Relaxed structures: P6/mmm HfB2(10-11) on C2/c Bi2Se3O10(110)

9 cells of HfB2(10-11) on 2 of Bi2Se3O10(110), with [1-210] along [1-12]; the film is strained by +4.5% and +0.9% in the plane and −0.3% along its normal. The learned potential PET-MAD placed the film on the substrate, for up to three pairs of terminations. DFT then relaxed up to 6 Å on each side of the interface, with the rest of the substrate held and the rest of the film rigid, and the same atoms of each slab alone.

The interface (108 B, 24 Bi, 54 Hf, 120 O and 36 Se atoms), relaxed in r2SCAN+rVV10:
342
Lattice="4.9895 8.1587 0 -11.0677 8.1587 0 0 0 46.08" pbc="T T F"
O -1.883 3.969 6.656
O -4.922 12.128 6.656
Se -0.945 5.338 7.078
Se -3.984 13.496 7.078
O 0.618 4.829 7.275
O -2.421 12.988 7.275
O -4.752 4.721 7.934
O -7.791 12.88 7.934
Se -5.075 6.401 8.088
Se 2.954 6.401 8.088
O -9.153 8.04 8.429
O -1.125 8.04 8.429
O -6.527 8.93 8.428
O 1.502 8.93 8.428
Bi -3.015 3.434 8.532
O -3.564 6.995 8.521
Bi -6.054 11.593 8.532
O -6.603 15.153 8.521
O -1.405 5.194 8.816
O -4.445 13.353 8.816
O -0.912 2.332 9.213
Se -7.992 8.956 9.154
Se 0.036 8.956 9.154
O -3.951 10.491 9.213
O -8.399 10.561 9.161
O -0.371 10.561 9.161
O -5.968 6.279 9.574
O 2.061 6.279 9.574
Bi 1.12 4.25 9.729
Bi -1.919 12.408 9.729
Bi -2.169 6.79 10.245
Bi -5.208 14.948 10.245
O -3.29 4.762 10.534
O -6.329 12.921 10.534
O -8.043 8.4 10.714
O -0.014 8.4 10.714
Se -1.027 1.764 10.768
Se -4.066 9.923 10.768
O -3.909 8.288 10.893
O 4.119 8.288 10.893
O -0.056 5.457 11.316
O -3.095 13.616 11.316
O -2.549 2.007 11.35
O -5.588 10.165 11.35
O 0.163 2.527 11.59
O -5.617 4.169 11.638
O 2.411 4.169 11.638
O -2.877 10.686 11.59
Se -4.022 4.433 12.076
Se -7.061 12.592 12.076
Bi -6.23 7.69 12.155
Bi 1.799 7.69 12.155
O -4.122 6.107 12.595
O -7.161 14.266 12.595
Se -0.033 4.947 12.993
O -9.845 8.015 13.002
O -1.816 8.015 13.002
Se -3.072 13.106 12.993
O -1.692 5.171 13.309
O -7.426 9.191 13.317
O 0.603 9.191 13.317
O -4.731 13.33 13.309
O -7.301 6.347 13.624
O 0.728 6.347 13.624
Se -9.084 9.415 13.633
Se -1.056 9.415 13.633
O -4.996 8.256 14.031
O 3.033 8.256 14.031
Bi -2.931 6.66 14.448
Bi -5.97 14.819 14.448
Se -2.031 1.76 14.619
Se -5.07 9.919 14.619
O -0.372 1.884 14.986
O -3.677 4.234 14.961
O -3.411 10.043 14.986
O -6.716 12.392 14.961
O 1.613 3.772 15.196
O -1.426 11.931 15.196
O -9.01 8.916 15.325
O -0.981 8.916 15.325
Se -5.046 4.407 15.871
O -1.118 5.97 15.914
Se -8.085 12.566 15.871
O -4.157 14.129 15.914
O -5.132 6.05 16.07
O 2.897 6.05 16.07
O -5.831 9.608 16.123
O 2.198 9.608 16.123
Bi -6.946 7.642 16.371
Bi 1.083 7.642 16.371
Bi 0.867 1.933 16.861
Bi -2.172 10.092 16.861
O -3.287 8.125 17.109
O 4.742 8.125 17.109
O -0.946 3.525 17.162
O -3.985 11.684 17.162
O -8 11.764 17.318
O 0.029 11.764 17.318
Se -1.032 5.168 17.361
Se -4.071 13.326 17.361
O -8.136 8.818 17.907
O -0.108 8.818 17.907
O -7.691 5.803 18.036
O 0.337 5.803 18.036
O -5.706 7.691 18.246
O 2.323 7.691 18.246
O -2.401 5.341 18.271
O -5.44 13.5 18.271
Se -4.047 7.815 18.613
Se 3.981 7.815 18.613
Bi -3.147 2.915 18.784
Bi -6.186 11.073 18.784
O -1.083 1.319 19.201
O -4.122 9.478 19.201
O 1.223 3.228 19.608
Se -8.062 8.318 19.599
Se -0.033 8.318 19.599
O -1.816 11.387 19.608
O -4.387 4.404 19.923
O -9.72 8.542 19.915
O -1.692 8.542 19.915
O -7.426 12.563 19.923
Se -6.045 4.628 20.239
Se 1.983 4.628 20.239
O -7.301 9.718 20.23
O 0.728 9.718 20.23
O -1.956 3.468 20.637
O -4.996 11.627 20.637
Bi 0.023 1.931 21.032
Bi -2.897 10.024 21.113
Se -5.025 13.317 21.13
Se -1.814 5.077 21.392
O 4.535 7.605 21.621
O -3.429 13.549 21.607
O 1.874 6.932 21.791
O 2.061 4.026 21.899
O -3.511 7.725 21.863
O -1.036 12.244 21.891
O -6.152 7.071 22.052
O -0.428 4.477 22.204
O 2.852 9.38 22.34
O -3.073 4.978 22.47
Se 3.124 7.752 22.46
O -1.06 9.407 22.503
O -5.863 13.025 22.614
Bi -3.876 2.872 22.764
Se -4.881 7.818 22.78
O -5.103 9.445 22.924
Bi -7.051 11.012 22.965
O -0.792 6.875 23.426
O -3.241 11.415 23.485
Bi -2.166 13.39 23.509
Bi 1.046 5.229 23.716
Se -0.877 8.458 23.845
O -8.961 6.798 23.997
O 3.283 7.259 24.029
O -7.696 9.094 24.229
O -4.788 7.104 24.285
O -0.291 11.864 24.306
O -7.92 12.538 24.252
O -2.587 3.225 24.51
O 0.515 9.011 24.514
Se -0.986 2.52 24.789
O -5.679 11.426 24.751
Bi -6.191 13.699 24.82
O -2.188 8.616 24.854
Se -8.842 8.154 24.964
O -10.332 8.761 25.041
Se -3.951 11.166 25.043
O 0.022 3.93 25.17
O -3.721 12.739 25.594
Bi -3.078 6.682 25.829
Se 0.172 11.475 25.905
O -1.385 10.994 26.44
O -4.862 5.003 26.453
O -8.329 7.645 26.492
Se -8.133 10.871 26.655
O -0.228 6.297 27.33
O -6.457 13.575 27.311
O -1.894 3.578 27.396
B -1.191 6.878 28.238
B 1.919 3.232 28.296
B -2.813 4.117 28.337
B 3.614 5.931 28.264
B -5.916 7.697 28.414
B -10.763 8.607 28.383
Hf -8.235 8.93 28.428
B 0.598 9.5 28.376
B -4.255 10.411 28.36
Hf -1.802 10.829 28.446
B -2.632 13.15 28.45
Hf -1.916 1.75 28.538
Hf -0.261 4.471 28.494
Hf -5.127 5.415 28.485
Hf 1.349 7.22 28.564
Hf -3.49 8.117 28.564
Hf -6.495 11.73 28.57
Hf -4.86 14.44 28.561
B 0.618 2.096 28.892
B 2.285 4.867 28.895
B -2.524 5.763 28.934
B -7.276 6.629 28.94
B 3.923 7.591 28.873
B -0.813 8.499 28.906
B -5.617 9.362 28.884
B 0.838 11.161 28.945
B -3.941 12.077 28.907
B -0.392 2.708 30.31
B 1.285 5.44 30.303
B -3.513 6.326 30.329
B -8.303 7.239 30.346
B 2.944 8.134 30.342
B -1.855 9.056 30.315
B -6.668 9.944 30.299
B -0.188 11.766 30.323
B -4.983 12.685 30.324
Hf -2.601 3.969 30.749
Hf -0.947 6.707 30.714
Hf -8.87 11.22 30.698
Hf -7.204 13.952 30.719
Hf -5.753 7.596 30.776
Hf -10.539 8.511 30.755
Hf 0.723 9.424 30.755
Hf -4.09 10.33 30.751
Hf -2.416 13.047 30.783
B -1.713 1.618 31.044
B -0.04 4.346 31.032
B -4.847 5.247 31.045
B 1.614 7.075 31.045
B -3.188 7.973 31.037
B -7.989 8.879 31.021
B -1.522 10.69 31.044
B -6.325 11.594 31.033
B -4.653 14.33 31.037
B -2.699 2.197 32.484
B -1.035 4.922 32.473
B -5.822 5.816 32.498
B 0.62 7.634 32.486
B -4.164 8.537 32.489
B -8.973 9.456 32.479
B -2.499 11.252 32.493
B -7.317 12.17 32.476
B -5.647 14.886 32.487
Hf -0.148 2.577 32.824
Hf 1.515 5.29 32.816
Hf -3.273 6.197 32.835
Hf -8.086 7.111 32.839
Hf 3.178 8.007 32.837
Hf -1.615 8.912 32.837
Hf -6.429 9.829 32.83
Hf 0.05 11.633 32.84
Hf -4.766 12.544 32.833
B -2.369 3.838 33.193
B -0.706 6.558 33.193
B -5.504 7.465 33.193
B -10.302 8.371 33.193
B 0.958 9.278 33.193
B -3.84 10.184 33.193
B -8.638 11.091 33.193
B -2.177 12.904 33.193
B -6.975 13.81 33.193
B -0.233 0.788 34.612
B 1.43 3.508 34.612
B -3.368 4.414 34.612
B 3.093 6.227 34.612
B -1.705 7.134 34.612
B -6.503 8.04 34.612
B -0.042 9.853 34.612
B -4.84 10.76 34.612
B -3.177 13.479 34.612
Hf -2.457 2.057 34.962
Hf -0.794 4.776 34.962
Hf -5.592 5.683 34.962
Hf 0.869 7.496 34.962
Hf -3.929 8.402 34.962
Hf -8.727 9.309 34.962
Hf -2.266 11.122 34.962
Hf -7.064 12.028 34.962
Hf -5.401 14.748 34.962
B 0.098 2.43 35.31
B 1.762 5.149 35.31
B -3.037 6.056 35.31
B -7.835 6.962 35.31
B 3.425 7.869 35.31
B -1.373 8.775 35.31
B -6.171 9.682 35.31
B 0.29 11.495 35.31
B -4.508 12.402 35.31
B -0.895 3.003 36.755
B 0.768 5.723 36.755
B -4.03 6.629 36.755
B -8.828 7.536 36.755
B 2.431 8.442 36.755
B -2.367 9.349 36.755
B -7.165 10.255 36.755
B -0.704 12.068 36.755
B -5.502 12.975 36.755
Hf -0.004 0.655 37.053
Hf 1.659 3.375 37.053
Hf -3.139 4.281 37.053
Hf 3.322 6.094 37.053
Hf -1.476 7.001 37.053
Hf -6.274 7.907 37.053
Hf 0.187 9.72 37.053
Hf -4.611 10.627 37.053
Hf -2.948 13.347 37.053
B -2.246 1.937 37.443
B -0.583 4.656 37.443
B -5.381 5.563 37.443
B 1.08 7.376 37.443
B -3.718 8.282 37.443
B -8.516 9.189 37.443
B -2.055 11.002 37.443
B -6.853 11.908 37.443
B -5.19 14.628 37.443
B -3.277 2.525 38.97
B -1.614 5.245 38.97
B -6.412 6.151 38.97
B 0.049 7.964 38.97
B -4.749 8.871 38.97
B -9.547 9.777 38.97
B -3.085 11.59 38.97
B -7.883 12.497 38.97
B -6.22 15.216 38.97
Hf -0.705 2.891 39.176
Hf 0.958 5.61 39.176
Hf -3.84 6.517 39.176
Hf -8.638 7.423 39.176
Hf 2.621 8.33 39.176
Hf -2.177 9.236 39.176
Hf -6.975 10.143 39.176
Hf -0.514 11.956 39.176
Hf -5.311 12.862 39.176
B 0.129 0.583 39.43
B 1.793 3.303 39.43
B -3.006 4.209 39.43
B 3.456 6.023 39.43
B -1.342 6.929 39.43
B -6.14 7.835 39.43
B 0.321 9.649 39.43
B -4.477 10.555 39.43
B -2.814 13.275 39.43

The strained slab of P6/mmm HfB2(10-11) alone (108 B and 54 Hf atoms), relaxed in r2SCAN+rVV10:
162
Lattice="4.9895 8.1587 0 -11.0677 8.1587 0 0 0 25.6" pbc="T T F"
B -2.723 3.981 7.242
B -1.059 6.701 7.242
B -5.857 7.607 7.242
B -10.655 8.514 7.242
B 0.604 9.42 7.242
B -4.194 10.327 7.242
B -8.992 11.233 7.242
B -2.531 13.047 7.242
B -7.329 13.953 7.242
Hf -1.934 1.69 7.495
Hf -0.27 4.409 7.495
Hf -5.068 5.316 7.495
Hf 1.393 7.129 7.495
Hf -3.405 8.035 7.495
Hf -8.203 8.942 7.495
Hf -1.742 10.755 7.495
Hf -6.54 11.661 7.495
Hf -4.877 14.381 7.495
B 0.674 2.039 7.733
B 2.337 4.759 7.733
B -2.461 5.665 7.733
B -7.259 6.572 7.733
B 4 7.478 7.733
B -0.798 8.385 7.733
B -5.596 9.291 7.733
B 0.865 11.104 7.733
B -3.932 12.011 7.733
B -0.366 2.634 9.224
B 1.297 5.354 9.224
B -3.501 6.26 9.224
B -8.299 7.167 9.224
B 2.961 8.073 9.224
B -1.838 8.98 9.224
B -6.636 9.886 9.224
B -0.174 11.699 9.224
B -4.972 12.606 9.224
Hf -2.598 3.914 9.638
Hf -0.935 6.634 9.638
Hf -5.733 7.54 9.638
Hf -10.531 8.447 9.638
Hf 0.728 9.353 9.638
Hf -4.07 10.26 9.638
Hf -8.868 11.166 9.638
Hf -2.407 12.979 9.638
Hf -7.205 13.886 9.638
B -1.707 1.563 9.937
B -0.044 4.283 9.937
B -4.842 5.189 9.937
B 1.619 7.003 9.937
B -3.179 7.909 9.937
B -7.977 8.816 9.937
B -1.515 10.629 9.937
B -6.313 11.535 9.937
B -4.65 14.255 9.937
B -2.691 2.132 11.39
B -1.028 4.851 11.39
B -5.826 5.758 11.39
B 0.635 7.571 11.39
B -4.163 8.478 11.39
B -8.961 9.384 11.39
B -2.5 11.197 11.39
B -7.298 12.104 11.39
B -5.634 14.823 11.39
Hf -0.141 2.507 11.731
Hf 1.522 5.227 11.731
Hf -3.276 6.134 11.731
Hf -8.074 7.04 11.731
Hf 3.186 7.947 11.731
Hf -1.612 8.853 11.731
Hf -6.41 9.76 11.731
Hf 0.051 11.573 11.731
Hf -4.747 12.479 11.731
B -2.364 3.776 12.093
B -0.701 6.496 12.093
B -5.499 7.403 12.093
B -10.297 8.309 12.093
B 0.963 9.216 12.093
B -3.835 10.122 12.093
B -8.633 11.029 12.093
B -2.172 12.842 12.093
B -6.97 13.748 12.093
B -0.228 0.726 13.511
B 1.435 3.446 13.511
B -3.363 4.352 13.511
B 3.098 6.165 13.511
B -1.7 7.072 13.511
B -6.498 7.978 13.511
B -0.037 9.791 13.511
B -4.835 10.698 13.511
B -3.172 13.418 13.511
Hf -2.452 1.995 13.862
Hf -0.789 4.714 13.862
Hf -5.587 5.621 13.862
Hf 0.874 7.434 13.862
Hf -3.924 8.34 13.862
Hf -8.722 9.247 13.862
Hf -2.261 11.06 13.862
Hf -7.059 11.967 13.862
Hf -5.396 14.686 13.862
B 0.103 2.368 14.21
B 1.767 5.088 14.21
B -3.032 5.994 14.21
B -7.83 6.901 14.21
B 3.43 7.807 14.21
B -1.368 8.714 14.21
B -6.166 9.62 14.21
B 0.295 11.433 14.21
B -4.503 12.34 14.21
B -0.89 2.941 15.654
B 0.773 5.661 15.654
B -4.025 6.567 15.654
B -8.823 7.474 15.654
B 2.436 8.38 15.654
B -2.362 9.287 15.654
B -7.16 10.193 15.654
B -0.699 12.006 15.654
B -5.497 12.913 15.654
Hf 0.001 0.593 15.953
Hf 1.664 3.313 15.953
Hf -3.134 4.219 15.953
Hf 3.327 6.032 15.953
Hf -1.471 6.939 15.953
Hf -6.269 7.846 15.953
Hf 0.192 9.659 15.953
Hf -4.606 10.565 15.953
Hf -2.943 13.285 15.953
B -2.241 1.875 16.342
B -0.578 4.594 16.342
B -5.376 5.501 16.342
B 1.085 7.314 16.342
B -3.713 8.22 16.342
B -8.511 9.127 16.342
B -2.05 10.94 16.342
B -6.848 11.846 16.342
B -5.185 14.566 16.342
B -3.272 2.463 17.87
B -1.609 5.183 17.87
B -6.407 6.089 17.87
B 0.054 7.902 17.87
B -4.744 8.809 17.87
B -9.542 9.715 17.87
B -3.08 11.528 17.87
B -7.878 12.435 17.87
B -6.215 15.154 17.87
Hf -0.7 2.829 18.076
Hf 0.963 5.548 18.076
Hf -3.835 6.455 18.076
Hf -8.633 7.361 18.076
Hf 2.626 8.268 18.076
Hf -2.172 9.174 18.076
Hf -6.97 10.081 18.076
Hf -0.509 11.894 18.076
Hf -5.307 12.8 18.076
B 0.134 0.521 18.329
B 1.798 3.241 18.329
B -3.001 4.147 18.329
B 3.461 5.961 18.329
B -1.337 6.867 18.329
B -6.135 7.774 18.329
B 0.326 9.587 18.329
B -4.472 10.493 18.329
B -2.809 13.213 18.329
